Relaxed crystal structures

Cs2MnO2 (Ibam), relaxed in r2SCAN+U:
{"group": "Ibam", "cell": {"a": 7.556, "b": 11.205, "c": 5.534}, "sites": [["Cs", "8j", 0.1642, 0.3501, 0], ["Mn", "4a", 0, 0, 0.25], ["O", "8j", 0.1533, 0.0905, 0]]}

Tl3MnO3 (P-1), relaxed in r2SCAN+U:
{"group": "P-1", "cell": {"a": 6.004, "b": 8.052, "c": 7.705, "alpha": 106.79, "beta": 88.53, "gamma": 123.06}, "sites": [["Tl", "2i", 0.7213, 0.2442, -0.0784], ["Tl", "2i", 0.744, 0.2182, 0.4013], ["Tl", "2i", 0.6783, 0.6704, 0.359], ["Mn", "2i", 0.2002, 0.1819, 0.1461], ["O", "2i", 0.8264, 1.0397, 0.0539], ["O", "2i", 0.2053, 0.3757, 0.3528], ["O", "2i", 0.5761, 0.3254, 0.1966]]}

Cs3MnO3 (P-1), relaxed in r2SCAN+U:
{"group": "P-1", "cell": {"a": 6.985, "b": 7.539, "c": 7.404, "alpha": 100.97, "beta": 90.5, "gamma": 119.18}, "sites": [["Cs", "2i", 0.7091, 0.2484, 0.9655], ["Cs", "2i", 0.7768, 0.2088, 0.4542], ["Cs", "2i", 0.6553, 0.6456, 0.3419], ["Mn", "2i", 0.1548, 0.1608, 0.1476], ["O", "2i", 0.8347, 0.9757, 0.0998], ["O", "2i", 0.167, 0.4052, 0.2759], ["O", "2i", 0.3984, 0.1765, 0.2707]]}

Bi2MnO4 (P42/mbc), relaxed in r2SCAN+U:
{"group": "P4_2/mbc", "cell": {"a": 8.735, "c": 6.262}, "sites": [["Mn", "4d", 0, 0.5, 0.25], ["Bi", "8h", 0.1741, 0.1633, 0], ["O", "8g", 0.6754, 0.1754, 0.25], ["O", "8h", 0.0902, 0.649, 0]]}

Bi2MnO4 (P21/c), relaxed in r2SCAN+U:
{"group": "P2_1/c", "cell": {"a": 6.101, "b": 8.51, "c": 8.832, "beta": 96.07}, "sites": [["Bi", "4e", 0.023, 0.1668, 0.1863], ["Bi", "4e", 0.4582, 0.6645, 0.6613], ["Mn", "4e", 0.2516, 0.5008, 0.0093], ["O", "4e", 0.0121, 0.6623, 0.0813], ["O", "4e", 0.2265, 0.1306, 0.7157], ["O", "4e", 0.2777, 0.7037, 0.8497], ["O", "4e", 0.4571, 0.0979, 0.3499]]}

Cs4MnO4 (I-4), relaxed in r2SCAN+U:
{"group": "I-4", "cell": {"a": 8.357, "c": 6.5}, "sites": [["Cs", "8g", 0.2159, 0.3719, 0.0541], ["Mn", "2a", 0, 0, 0], ["O", "8g", 0.1608, 0.0346, 0.1765]]}

Bi2MnO4 (P4/ncc), relaxed in r2SCAN+U:
{"group": "P4/ncc", "origin": 2, "cell": {"a": 8.844, "c": 5.798}, "sites": [["Bi", "8f", 0.0775, 0.9225, 0.25], ["Mn", "4c", 0.25, 0.25, 0.0286], ["O", "16g", 0.0502, 0.1381, 0.0902]]}

Bi2MnO4 (Imm2), relaxed in r2SCAN+U:
{"group": "Imm2", "cell": {"a": 4.025, "b": 4.029, "c": 12.96}, "sites": [["Bi", "2a", 0, 0, 0], ["Bi", "2a", 0, 0, 0.3014], ["Mn", "2a", 0, 0, 0.6369], ["O", "2b", 0, 0.5, 0.1106], ["O", "2b", 0, 0.5, 0.3756], ["O", "2b", 0, 0.5, 0.6016], ["O", "2b", 0, 0.5, 0.8784]]}
